Relaxed structures from a DFT study of Ti on Rh's site at the 1/2⟨110⟩ 60° dislocation in Rh (Fm-3m)

They can include metastable forms and reference structures, such as a clean host or a free molecule. Learned potentials proposed many of the starting structures, and made any amorphous part.

The defect in the dipole's cell (Rh629Ti), relaxed in PBEsol with the first 426 atoms held:
630
Lattice="40.6923 0 -0.6684 1.2043 26.2167 0.6924 0 0 8.0214" pbc="T T T"
Rh 39.639 9.877 -0.299
Rh 22.783 5.244 -0.15
Rh 38.204 7.618 -0.202
Rh 35.098 9.699 -0.171
Rh 36.579 11.949 -0.233
Rh 35.337 3.162 -0.056
Rh 27.461 5.187 -0.125
Rh 32.133 5.243 -0.098
Rh 36.815 5.379 -0.078
Rh 24.398 7.395 -0.107
Rh 29.011 7.377 -0.102
Rh 19.806 7.525 -0.113
Rh 33.62 7.463 -0.122
Rh 25.966 9.565 -0.075
Rh 30.534 9.587 -0.102
Rh 21.406 9.667 -0.066
Rh 38.6 1.124 0.007
Rh 40.088 3.338 0.003
Rh 2.021 7.829 0.24
Rh 0.868 5.543 0.703
Rh 38.303 25.131 0.701
Rh 2.701 1.299 0.774
Rh 40.088 20.876 0.786
Rh 41.566 23.092 0.764
Rh 7.524 1.367 0.937
Rh 4.237 3.482 0.891
Rh 40.325 14.306 0.942
Rh 38.699 18.637 0.91
Rh 17.13 1.117 1.041
Rh 12.33 1.321 1.006
Rh 9.119 3.534 1.036
Rh 40.47 7.722 1.049
Rh 38.845 12.043 1.031
Rh 18.78 3.206 1.115
Rh 13.991 3.427 1.091
Rh 5.761 5.64 1.101
Rh 37.373 9.78 1.11
Rh 25.124 5.201 1.198
Rh 29.797 5.202 1.227
Rh 20.435 5.313 1.179
Rh 34.471 5.305 1.249
Rh 15.682 5.508 1.171
Rh 10.679 5.668 1.161
Rh 22.096 7.448 1.227
Rh 26.704 7.371 1.234
Rh 31.317 7.41 1.23
Rh 35.918 7.533 1.186
Rh 17.535 7.624 1.223
Rh 13.092 7.872 1.235
Rh 32.817 9.634 1.207
Rh 34.31 11.87 1.167
Rh 36.211 1.033 1.312
Rh 32.972 3.09 1.255
Rh 37.709 3.246 1.306
Rh 39.172 5.462 1.281
Rh 8.712 7.89 1.279
Rh 23.683 9.601 1.267
Rh 28.251 9.561 1.252
Rh 19.139 9.757 1.275
Rh 14.644 9.988 1.295
Rh 10.167 10.113 1.344
Rh 20.701 11.896 1.32
Rh 16.198 12.118 1.341
Rh 4.257 7.856 1.431
Rh 5.706 10.07 1.444
Rh 7.198 12.293 1.428
Rh 11.697 12.292 1.371
Rh 17.765 14.255 1.383
Rh 13.247 14.443 1.402
Rh 8.709 14.504 1.432
Rh 14.805 16.59 1.442
Rh 2.382 25.305 1.436
Rh 2.685 12.212 1.54
Rh 4.172 14.444 1.496
Rh 1.112 16.556 1.548
Rh 5.676 16.668 1.478
Rh 10.244 16.691 1.451
Rh 16.405 18.732 1.489
Rh 2.59 18.792 1.498
Rh 7.199 18.879 1.478
Rh 11.812 18.861 1.483
Rh 4.077 21.012 1.474
Rh 13.427 21.012 1.526
Rh 8.749 21.069 1.501
Rh 5.6 23.218 1.488
Rh 7.151 25.407 1.544
Rh 1.209 9.975 1.613
Rh 15.054 23.141 1.586
Rh 10.326 23.24 1.551
Rh 11.919 25.398 1.622
Rh 16.687 25.248 1.658
Rh 0.304 1.219 2.051
Rh 1.797 3.434 2.077
Rh 39.194 23.009 2.075
Rh 40.692 25.222 2.07
Rh 5.11 1.342 2.204
Rh 40.986 18.722 2.196
Rh 9.931 1.367 2.315
Rh 6.673 3.512 2.323
Rh 3.327 5.594 2.303
Rh 41.111 12.137 2.288
Rh 39.531 16.474 2.272
Rh 14.732 1.227 2.363
Rh 16.392 3.313 2.441
Rh 11.568 3.517 2.406
Rh 39.639 9.877 2.374
Rh 36.579 11.949 2.441
Rh 38.059 14.212 2.351
Rh 22.783 5.244 2.524
Rh 27.461 5.187 2.549
Rh 18.073 5.403 2.511
Rh 13.223 5.612 2.504
Rh 8.193 5.663 2.482
Rh 38.204 7.618 2.472
Rh 35.098 9.699 2.502
Rh 35.337 3.162 2.617
Rh 32.133 5.243 2.576
Rh 36.815 5.379 2.596
Rh 24.398 7.395 2.567
Rh 29.011 7.377 2.572
Rh 19.806 7.525 2.561
Rh 33.62 7.463 2.552
Rh 15.296 7.746 2.563
Rh 10.905 7.923 2.589
Rh 25.966 9.565 2.599
Rh 30.534 9.587 2.572
Rh 21.406 9.667 2.608
Rh 16.886 9.868 2.619
Rh 38.6 1.124 2.681
Rh 40.088 3.338 2.677
Rh 6.492 7.859 2.666
Rh 7.936 10.096 2.723
Rh 12.404 10.082 2.652
Rh 18.446 12.002 2.666
Rh 13.949 12.223 2.691
Rh 9.446 12.31 2.731
Rh 15.511 14.36 2.73
Rh 4.946 12.263 2.812
Rh 6.442 14.485 2.795
Rh 10.978 14.492 2.751
Rh 17.072 16.499 2.775
Rh 3.393 16.621 2.843
Rh 7.96 16.694 2.798
Rh 12.528 16.655 2.783
Rh 4.893 18.845 2.82
Rh 14.114 18.809 2.823
Rh 9.506 18.885 2.816
Rh 1.739 20.95 2.801
Rh 6.413 21.054 2.822
Rh 3.238 23.165 2.794
Rh 4.764 25.371 2.82
Rh 2.021 7.829 2.913
Rh 3.464 10.04 2.855
Rh 1.901 14.385 2.884
Rh 15.775 20.943 2.871
Rh 11.086 21.055 2.852
Rh 17.43 23.051 2.935
Rh 7.963 23.243 2.859
Rh 12.687 23.206 2.908
Rh 9.538 25.418 2.928
Rh 14.3 25.339 2.979
Rh 2.701 1.299 3.447
Rh 0.868 5.543 3.376
Rh 41.566 23.092 3.438
Rh 38.303 25.131 3.375
Rh 40.088 20.876 3.459
Rh 7.524 1.367 3.611
Rh 4.237 3.482 3.565
Rh 40.325 14.306 3.616
Rh 38.699 18.637 3.584
Rh 17.13 1.117 3.714
Rh 12.33 1.321 3.679
Rh 9.119 3.534 3.71
Rh 40.47 7.722 3.722
Rh 38.845 12.043 3.705
Rh 18.78 3.206 3.788
Rh 13.991 3.427 3.765
Rh 15.682 5.508 3.845
Rh 5.761 5.64 3.775
Rh 10.679 5.668 3.835
Rh 37.373 9.78 3.784
Rh 34.31 11.87 3.84
Rh 32.972 3.09 3.929
Rh 25.124 5.201 3.871
Rh 29.797 5.202 3.901
Rh 20.435 5.313 3.852
Rh 34.471 5.305 3.923
Rh 22.096 7.448 3.901
Rh 26.704 7.371 3.908
Rh 31.317 7.41 3.904
Rh 35.918 7.533 3.86
Rh 17.535 7.624 3.897
Rh 13.092 7.872 3.909
Rh 23.683 9.601 3.941
Rh 28.251 9.561 3.926
Rh 32.817 9.634 3.881
Rh 19.139 9.757 3.949
Rh 36.211 1.033 3.985
Rh 37.709 3.246 3.98
Rh 39.172 5.462 3.955
Rh 8.712 7.89 3.953
Rh 14.644 9.988 3.969
Rh 10.167 10.113 4.018
Rh 20.7 11.896 3.994
Rh 16.198 12.118 4.015
Rh 11.697 12.292 4.044
Rh 4.257 7.856 4.105
Rh 5.706 10.07 4.117
Rh 7.198 12.293 4.102
Rh 17.765 14.255 4.057
Rh 13.247 14.443 4.076
Rh 8.709 14.504 4.106
Rh 14.805 16.59 4.116
Rh 10.244 16.691 4.125
Rh 4.077 21.012 4.148
Rh 2.382 25.305 4.11
Rh 2.685 12.212 4.213
Rh 4.172 14.444 4.17
Rh 1.112 16.556 4.222
Rh 5.676 16.668 4.152
Rh 16.405 18.732 4.162
Rh 2.59 18.792 4.172
Rh 7.199 18.879 4.152
Rh 11.812 18.861 4.156
Rh 13.427 21.012 4.2
Rh 8.749 21.069 4.175
Rh 5.6 23.218 4.161
Rh 10.326 23.24 4.225
Rh 7.151 25.407 4.217
Rh 1.209 9.975 4.286
Rh 15.054 23.141 4.26
Rh 16.687 25.248 4.332
Rh 11.919 25.398 4.295
Rh 0.304 1.219 4.725
Rh 39.194 23.009 4.749
Rh 40.692 25.222 4.744
Rh 1.797 3.434 4.751
Rh 5.11 1.342 4.877
Rh 39.531 16.474 4.946
Rh 40.986 18.722 4.87
Rh 14.732 1.227 5.036
Rh 9.931 1.367 4.989
Rh 6.672 3.512 4.996
Rh 3.327 5.594 4.977
Rh 39.639 9.877 5.048
Rh 41.111 12.137 4.962
Rh 38.059 14.212 5.025
Rh 16.392 3.313 5.115
Rh 11.568 3.517 5.079
Rh 38.204 7.618 5.146
Rh 36.579 11.949 5.114
Rh 22.783 5.244 5.198
Rh 27.461 5.187 5.223
Rh 32.133 5.243 5.25
Rh 18.073 5.403 5.184
Rh 13.223 5.612 5.177
Rh 8.193 5.663 5.156
Rh 24.398 7.395 5.241
Rh 29.011 7.377 5.246
Rh 19.806 7.525 5.234
Rh 33.62 7.463 5.226
Rh 15.296 7.746 5.237
Rh 30.534 9.587 5.246
Rh 35.098 9.699 5.176
Rh 35.337 3.162 5.291
Rh 40.088 3.338 5.35
Rh 36.815 5.379 5.27
Rh 6.492 7.859 5.34
Rh 10.905 7.923 5.263
Rh 25.966 9.565 5.272
Rh 21.406 9.667 5.282
Rh 16.886 9.868 5.293
Rh 12.404 10.082 5.325
Rh 18.446 12.002 5.34
Rh 38.6 1.124 5.354
Rh 7.936 10.096 5.397
Rh 13.949 12.223 5.365
Rh 9.446 12.31 5.404
Rh 15.511 14.36 5.403
Rh 10.978 14.492 5.425
Rh 17.072 16.499 5.448
Rh 3.464 10.04 5.529
Rh 4.946 12.263 5.486
Rh 6.442 14.485 5.469
Rh 3.393 16.621 5.517
Rh 7.96 16.694 5.472
Rh 12.528 16.655 5.456
Rh 4.893 18.845 5.494
Rh 14.114 18.809 5.497
Rh 9.506 18.885 5.49
Rh 1.739 20.95 5.475
Rh 15.775 20.943 5.544
Rh 6.413 21.054 5.496
Rh 11.086 21.055 5.526
Rh 3.238 23.165 5.468
Rh 7.963 23.243 5.533
Rh 4.764 25.371 5.494
Rh 2.021 7.829 5.587
Rh 1.901 14.385 5.557
Rh 17.43 23.051 5.608
Rh 12.687 23.206 5.582
Rh 9.538 25.418 5.602
Rh 14.3 25.339 5.653
Rh 0.868 5.543 6.05
Rh 38.303 25.131 6.049
Rh 2.701 1.299 6.121
Rh 40.088 20.876 6.133
Rh 41.566 23.092 6.112
Rh 4.237 3.482 6.239
Rh 7.524 1.367 6.284
Rh 40.325 14.306 6.29
Rh 38.699 18.637 6.258
Rh 17.13 1.117 6.388
Rh 12.33 1.321 6.353
Rh 13.991 3.427 6.438
Rh 9.119 3.534 6.383
Rh 5.761 5.64 6.449
Rh 40.47 7.722 6.396
Rh 38.845 12.043 6.378
Rh 18.78 3.206 6.462
Rh 25.124 5.201 6.545
Rh 20.435 5.313 6.526
Rh 15.682 5.508 6.518
Rh 10.679 5.668 6.509
Rh 35.918 7.533 6.533
Rh 37.373 9.78 6.457
Rh 34.31 11.87 6.514
Rh 32.972 3.09 6.603
Rh 29.797 5.202 6.575
Rh 34.471 5.305 6.596
Rh 39.172 5.462 6.629
Rh 22.096 7.448 6.574
Rh 26.704 7.371 6.581
Rh 31.317 7.41 6.577
Rh 17.535 7.624 6.571
Rh 8.712 7.89 6.627
Rh 13.092 7.872 6.583
Rh 23.683 9.601 6.614
Rh 28.251 9.561 6.599
Rh 32.817 9.634 6.554
Rh 19.139 9.757 6.622
Rh 14.644 9.988 6.643
Rh 36.211 1.033 6.659
Rh 37.709 3.246 6.654
Rh 10.167 10.113 6.691
Rh 20.701 11.896 6.667
Rh 16.198 12.118 6.689
Rh 11.697 12.292 6.718
Rh 17.765 14.255 6.731
Rh 4.257 7.856 6.778
Rh 5.706 10.071 6.791
Rh 7.198 12.293 6.775
Rh 4.172 14.444 6.843
Rh 13.247 14.443 6.75
Rh 8.709 14.504 6.78
Rh 14.805 16.59 6.79
Rh 5.676 16.668 6.826
Rh 10.244 16.691 6.799
Rh 16.405 18.732 6.836
Rh 2.59 18.792 6.846
Rh 7.199 18.879 6.826
Rh 11.812 18.861 6.83
Rh 4.077 21.012 6.821
Rh 8.749 21.069 6.848
Rh 5.6 23.218 6.835
Rh 2.382 25.305 6.784
Rh 2.685 12.212 6.887
Rh 1.112 16.556 6.895
Rh 13.427 21.012 6.874
Rh 15.054 23.141 6.934
Rh 10.326 23.24 6.898
Rh 7.151 25.407 6.891
Rh 1.209 9.975 6.96
Rh 16.687 25.248 7.006
Rh 11.919 25.398 6.969
Rh 0.304 1.219 7.398
Rh 1.797 3.434 7.424
Rh 39.194 23.009 7.422
Rh 40.692 25.222 7.417
Rh 40.986 18.722 7.544
Rh 5.11 1.342 7.551
Rh 41.111 12.137 7.635
Rh 39.531 16.474 7.62
Rh 14.732 1.227 7.71
Rh 9.931 1.367 7.662
Rh 6.672 3.512 7.67
Rh 3.327 5.594 7.651
Rh 38.059 14.212 7.698
Rh 16.392 3.313 7.788
Rh 11.568 3.517 7.753
Rh 8.193 5.663 7.829
Rh 18.073 5.403 7.858
Rh 13.223 5.612 7.851
Rh 15.296 7.746 7.911
Rh 10.905 7.924 7.936
Rh 6.492 7.859 8.014
Rh 16.886 9.868 7.967
Rh 12.404 10.082 7.999
Rh 18.446 12.002 8.014
Rh 13.949 12.223 8.038
Rh 7.936 10.096 8.07
Rh 9.446 12.31 8.078
Rh 15.511 14.36 8.078
Rh 6.442 14.485 8.143
Rh 10.978 14.492 8.1
Rh 17.072 16.499 8.123
Rh 7.96 16.694 8.146
Rh 12.528 16.655 8.131
Rh 1.739 20.95 8.149
Rh 3.238 23.165 8.142
Rh 3.464 10.04 8.202
Rh 4.946 12.263 8.16
Rh 1.901 14.385 8.232
Rh 3.393 16.621 8.191
Rh 4.893 18.845 8.168
Rh 14.114 18.809 8.171
Rh 9.506 18.885 8.164
Rh 15.775 20.943 8.219
Rh 6.413 21.054 8.171
Rh 11.086 21.055 8.2
Rh 7.963 23.243 8.207
Rh 4.764 25.371 8.168
Rh 17.43 23.051 8.283
Rh 12.687 23.206 8.256
Rh 14.3 25.339 8.327
Rh 9.538 25.418 8.276
Rh 19.523 1.01 -0.283
Rh 29.057 0.847 -0.165
Rh 24.29 0.859 -0.247
Rh 25.886 3.016 -0.175
Rh 21.158 3.115 -0.21
Rh 33.526 14.042 -0.164
Rh 33.83 0.951 -0.06
Rh 30.611 3.038 -0.112
Rh 27.502 11.75 -0.057
Rh 32.039 11.811 -0.12
Rh 29.014 13.964 -0.056
Rh 22.965 11.814 -0.027
Rh 24.513 13.962 0.005
Rh 26.046 16.133 0.028
Rh 23.12 18.387 0.142
Rh 27.485 18.395 0.11
Rh 25.535 20.573 0.209
Rh 30.456 20.61 0.278
Rh 27.09 22.706 0.336
Rh 22.223 22.829 0.281
Rh 23.885 24.929 0.371
Rh 28.686 24.884 0.438
Rh 31.972 22.765 0.491
Rh 33.512 24.955 0.606
Rh 35.352 20.713 0.675
Rh 36.818 22.918 0.705
Rh 37.264 16.377 1.007
Rh 26.674 0.838 1.121
Rh 21.908 0.917 1.07
Rh 23.525 3.046 1.144
Rh 35.793 14.117 1.093
Rh 34.192 18.427 1.134
Rh 31.446 0.884 1.231
Rh 28.248 3.013 1.191
Rh 31.266 13.992 1.237
Rh 32.747 16.215 1.194
Rh 25.233 11.762 1.298
Rh 29.768 11.771 1.254
Rh 26.765 13.941 1.318
Rh 28.278 16.147 1.322
Rh 22.261 14.033 1.359
Rh 23.808 16.173 1.397
Rh 19.325 16.389 1.43
Rh 29.712 18.395 1.383
Rh 25.302 18.325 1.466
Rh 20.915 18.513 1.486
Rh 28.033 20.586 1.534
Rh 18.135 20.854 1.54
Rh 22.94 20.642 1.554
Rh 24.644 22.724 1.644
Rh 19.817 22.946 1.607
Rh 29.533 22.737 1.716
Rh 26.27 24.9 1.747
Rh 21.479 25.03 1.685
Rh 32.918 20.663 1.769
Rh 31.101 24.909 1.85
Rh 34.422 22.826 1.975
Rh 35.909 25.038 1.999
Rh 37.731 20.792 2.102
Rh 36.435 18.531 2.332
Rh 24.291 0.854 2.43
Rh 19.523 1.009 2.391
Rh 35.004 16.278 2.435
Rh 29.058 0.846 2.508
Rh 25.885 3.016 2.499
Rh 21.156 3.114 2.464
Rh 33.527 14.042 2.51
Rh 33.829 0.951 2.613
Rh 30.61 3.038 2.562
Rh 27.502 11.749 2.617
Rh 22.964 11.813 2.647
Rh 32.039 11.813 2.554
Rh 29.014 13.964 2.621
Rh 30.506 16.19 2.605
Rh 31.954 18.4 2.618
Rh 24.513 13.963 2.679
Rh 20.013 14.139 2.709
Rh 26.048 16.138 2.704
Rh 21.568 16.268 2.754
Rh 23.118 18.384 2.815
Rh 27.495 18.378 2.776
Rh 18.675 18.632 2.826
Rh 25.54 20.577 2.888
Rh 30.454 20.614 2.942
Rh 20.516 20.751 2.879
Rh 27.09 22.709 3.013
Rh 22.216 22.832 2.957
Rh 23.875 24.93 3.044
Rh 19.08 25.141 3.009
Rh 28.68 24.885 3.111
Rh 31.978 22.768 3.166
Rh 35.346 20.713 3.348
Rh 33.512 24.956 3.278
Rh 36.818 22.919 3.379
Rh 21.908 0.916 3.746
Rh 37.264 16.377 3.681
Rh 26.675 0.837 3.798
Rh 23.524 3.048 3.814
Rh 35.793 14.117 3.768
Rh 34.193 18.423 3.806
Rh 31.446 0.885 3.903
Rh 28.248 3.013 3.865
Rh 29.768 11.773 3.927
Rh 31.266 13.994 3.911
Rh 32.747 16.215 3.867
Rh 25.234 11.763 3.972
Rh 26.765 13.943 3.993
Rh 22.262 14.033 4.032
Rh 28.278 16.156 3.994
Rh 23.808 16.171 4.072
Rh 19.326 16.389 4.104
Rh 25.302 18.325 4.133
Rh 29.712 18.404 4.067
Rh 20.915 18.513 4.161
Rh 22.942 20.64 4.211
Rh 18.135 20.853 4.212
Rh 28.037 20.595 4.278
Rh 24.642 22.725 4.313
Rh 19.816 22.946 4.283
Rh 32.924 20.663 4.433
Rh 29.536 22.746 4.403
Rh 26.266 24.902 4.401
Rh 21.478 25.029 4.362
Rh 31.102 24.913 4.527
Rh 34.421 22.827 4.651
Rh 35.91 25.038 4.673
Rh 37.732 20.792 4.774
Rh 36.433 18.532 5.006
Rh 24.291 0.859 5.105
Rh 19.523 1.01 5.065
Rh 21.157 3.114 5.138
Rh 35.003 16.279 5.11
Rh 29.057 0.847 5.182
Rh 25.885 3.016 5.173
Rh 30.61 3.038 5.236
Rh 32.039 11.811 5.227
Rh 33.526 14.042 5.184
Rh 33.831 0.951 5.287
Rh 22.964 11.813 5.32
Rh 27.502 11.75 5.291
Rh 29.014 13.965 5.296
Rh 30.504 16.187 5.278
Rh 31.954 18.402 5.292
Rh 24.512 13.962 5.353
Rh 20.013 14.139 5.383
Rh 26.046 16.137 5.381
Rh 21.568 16.269 5.428
Rh 27.486 18.378 5.443
Rh 23.121 18.386 5.489
Rh 18.676 18.632 5.501
Rh 25.523 20.58 5.56
Rh 30.451 20.618 5.609
Rh 20.52 20.75 5.556
Rh 22.221 22.827 5.633
Rh 27.104 22.706 5.7
Rh 23.884 24.93 5.718
Rh 19.079 25.141 5.683
Rh 31.972 22.77 5.84
Rh 28.686 24.885 5.788
Rh 35.347 20.712 6.025
Rh 33.514 24.956 5.951
Rh 36.816 22.917 6.054
Rh 21.911 0.915 6.419
Rh 35.793 14.117 6.441
Rh 37.264 16.377 6.355
Rh 26.673 0.834 6.47
Rh 23.524 3.05 6.49
Rh 28.248 3.012 6.539
Rh 32.745 16.214 6.541
Rh 34.189 18.427 6.482
Rh 31.446 0.884 6.578
Rh 25.234 11.763 6.645
Rh 29.769 11.771 6.602
Rh 31.266 13.991 6.584
Rh 26.766 13.946 6.666
Rh 22.261 14.033 6.706
Rh 23.807 16.172 6.745
Rh 28.277 16.175 6.671
Rh 29.722 18.426 6.738
Rh 19.326 16.389 6.778
Rh 25.306 18.322 6.81
Rh 20.917 18.512 6.834
Rh 23.002 20.645 6.893
Ti 28.008 20.569 6.91
Rh 18.136 20.853 6.887
Rh 24.663 22.729 6.989
Rh 19.818 22.945 6.956
Rh 21.479 25.03 7.034
Rh 32.88 20.658 7.104
Rh 29.515 22.717 7.066
Rh 26.283 24.885 7.084
Rh 31.125 24.928 7.203
Rh 34.409 22.819 7.322
Rh 35.906 25.035 7.347
Rh 37.733 20.793 7.448
Rh 36.433 18.533 7.679
Rh 35.003 16.279 7.783
Rh 30.502 16.185 7.954
Rh 31.954 18.394 7.968
Rh 20.013 14.139 8.057
Rh 21.568 16.269 8.102
Rh 18.676 18.632 8.174
Rh 20.522 20.75 8.224
Rh 19.079 25.141 8.356
